Relaxed point defects in VTiSiC (P-6m2)

Each is one defect in a periodic cell, named by the atoms that it adds and removes. Nearby atoms may have rearranged, and its site needn't be the most stable one. Unless it was free, the lattice is the bulk crystal's, which may come from another functional.

One Si vacancy (C24Si23Ti24V24), relaxed in r2SCAN:
95
Lattice="-8.9609 -5.1736 0 8.9609 -5.1736 0 0 0 12.4046" pbc="T T T"
Si -1.498 -7.758 0
Si 1.498 -7.758 0
Si -5.937 -5.195 0
Si -2.994 -5.161 0
Si 2.994 -5.161 0
Si 5.937 -5.195 0
Si 0 -5.131 0
Si -4.466 -2.587 0
Si -1.501 -2.599 0
Si 1.501 -2.599 0
Si 4.466 -2.587 0
Si 0 -0.005 0
Ti 0 -8.623 2.016
Ti -7.456 -6.039 2.023
Ti -4.471 -6.041 2.046
Ti -1.491 -6.024 2.023
Ti 1.491 -6.024 2.023
Ti 4.471 -6.041 2.046
Ti 7.456 -6.039 2.023
Ti -5.965 -3.457 2.023
Ti 5.965 -3.457 2.023
Ti -2.987 -3.449 2.042
Ti 0 -3.438 2.046
Ti 2.987 -3.449 2.042
C -5.974 -6.897 3.244
C -2.97 -6.908 3.238
C 0 -6.897 3.217
C 2.97 -6.908 3.238
C 5.974 -6.897 3.244
C -7.466 -4.312 3.217
C -4.481 -4.312 3.244
C -1.493 -4.312 3.244
C 1.493 -4.312 3.244
C 4.481 -4.312 3.244
C 7.466 -4.312 3.217
C 0 -1.705 3.238
V -1.509 -7.751 4.283
V 1.509 -7.751 4.283
V -5.991 -5.164 4.34
V -2.99 -5.165 4.347
V 0 -5.193 4.34
V 2.99 -5.165 4.347
V 5.991 -5.164 4.34
V -4.471 -2.588 4.347
V -1.499 -2.594 4.347
V 1.499 -2.594 4.347
V 4.471 -2.588 4.347
V 0 -0.018 4.283
Si -2.894 -8.582 6.202
Si 2.894 -8.582 6.202
Si -1.482 -6.137 6.202
Si 1.482 -6.137 6.202
Si -7.549 -5.975 6.202
Si -4.498 -6.025 6.202
Si 4.498 -6.025 6.202
Si 7.549 -5.975 6.202
Si 0 -3.47 6.202
Si -2.987 -3.449 6.202
Si 2.987 -3.449 6.202
V -1.509 -7.751 8.122
V 1.509 -7.751 8.122
V -5.991 -5.164 8.065
V -2.99 -5.165 8.058
V 0 -5.193 8.065
V 2.99 -5.165 8.058
V 5.991 -5.164 8.065
V -4.471 -2.588 8.058
V -1.499 -2.594 8.058
V 1.499 -2.594 8.058
V 4.471 -2.588 8.058
V 0 -0.018 8.122
C -5.974 -6.897 9.161
C -2.97 -6.908 9.167
C 0 -6.897 9.187
C 2.97 -6.908 9.167
C 5.974 -6.897 9.161
C -7.466 -4.312 9.187
C -4.481 -4.312 9.161
C -1.493 -4.312 9.161
C 1.493 -4.312 9.161
C 4.481 -4.312 9.161
C 7.466 -4.312 9.187
C 0 -1.705 9.167
Ti 0 -8.623 10.388
Ti -7.456 -6.039 10.382
Ti -4.471 -6.041 10.358
Ti -1.491 -6.024 10.382
Ti 1.491 -6.024 10.382
Ti 4.471 -6.041 10.358
Ti 7.456 -6.039 10.382
Ti -5.965 -3.457 10.382
Ti 5.965 -3.457 10.382
Ti -2.987 -3.449 10.362
Ti 0 -3.438 10.358
Ti 2.987 -3.449 10.362
